Relaxed crystal structures

Ta2C (P63mc), relaxed in r2SCAN:
{"group": "P6_3mc", "cell": {"a": 3.104, "c": 9.976}, "sites": [["Ta", "2a", 0, 0, 0.127], ["Ta", "2b", "1/3", "2/3", 0.3772], ["C", "2b", "1/3", "2/3", -0.0014]]}

Ta2C (P63mc), relaxed in PBEsol:
{"group": "P6_3mc", "cell": {"a": 3.089, "c": 9.92}, "sites": [["Ta", "2a", 0, 0, 0.127], ["Ta", "2b", "1/3", "2/3", 0.3775], ["C", "2b", "1/3", "2/3", -0.0006]]}

Ta2C (P63/mmc), relaxed in r2SCAN:
{"group": "P6_3/mmc", "cell": {"a": 3.061, "c": 10.456}, "sites": [["Ta", "4f", "1/3", "2/3", 0.1159], ["C", "2b", 0, 0, 0.25]]}

Ta12C7 (P31m), relaxed in r2SCAN:
{"group": "P31m", "cell": {"a": 5.4, "c": 10.012}, "sites": [["Ta", "3c", 0.3279, 0, 0.126], ["Ta", "3c", 0.6714, 0, 0.3807], ["Ta", "3c", 0.3356, 0, 0.6291], ["Ta", "1a", 0, 0, 0.8745], ["Ta", "2b", "1/3", "2/3", 0.8774], ["C", "3c", 0.6696, 0, 0.9973], ["C", "1a", 0, 0, 0.2495], ["C", "1a", 0, 0, 0.5112], ["C", "2b", "1/3", "2/3", 0.5023]]}

Ta8C5 (P63mc), relaxed in r2SCAN:
{"group": "P6_3mc", "cell": {"a": 6.24, "c": 10.075}, "sites": [["Ta", "2a", 0, 0, 0.127], ["Ta", "6c", 0.4972, 0.5028, 0.1275], ["Ta", "2b", "1/3", "2/3", 0.878], ["Ta", "6c", 0.1693, 0.8307, 0.3808], ["C", "2b", "1/3", "2/3", 0.509], ["C", "6c", 0.1672, 0.8328, 1.0006], ["C", "2b", "1/3", "2/3", 0.2512]]}

Ta2C (R-3m), relaxed in r2SCAN:
{"group": "R-3m", "cell": {"a": 3.104, "c": 44.934}, "sites": [["Ta", "6c", 0, 0, 0.3056], ["Ta", "6c", 0, 0, 0.4165], ["Ta", "6c", 0, 0, 0.1384], ["C", "3a", 0, 0, 0], ["C", "6c", 0, 0, 0.2223]]}

Ta2C (P-3m1), relaxed in r2SCAN:
{"group": "P-3m1", "cell": {"a": 3.105, "c": 19.951}, "sites": [["Ta", "2d", "1/3", "2/3", 0.0626], ["Ta", "2d", "1/3", "2/3", 0.8132], ["Ta", "2c", 0, 0, 0.3116], ["Ta", "2d", "1/3", "2/3", 0.5624], ["C", "1a", 0, 0, 0], ["C", "2d", "1/3", "2/3", 0.2512], ["C", "1b", 0, 0, 0.5]]}

Ta2C (P-3m1), relaxed in PBEsol:
{"group": "P-3m1", "cell": {"a": 3.09, "c": 19.837}, "sites": [["Ta", "2d", "1/3", "2/3", 0.0625], ["Ta", "2d", "1/3", "2/3", 0.8131], ["Ta", "2c", 0, 0, 0.3116], ["Ta", "2d", "1/3", "2/3", 0.5623], ["C", "1a", 0, 0, 0], ["C", "2d", "1/3", "2/3", 0.2509], ["C", "1b", 0, 0, 0.5]]}
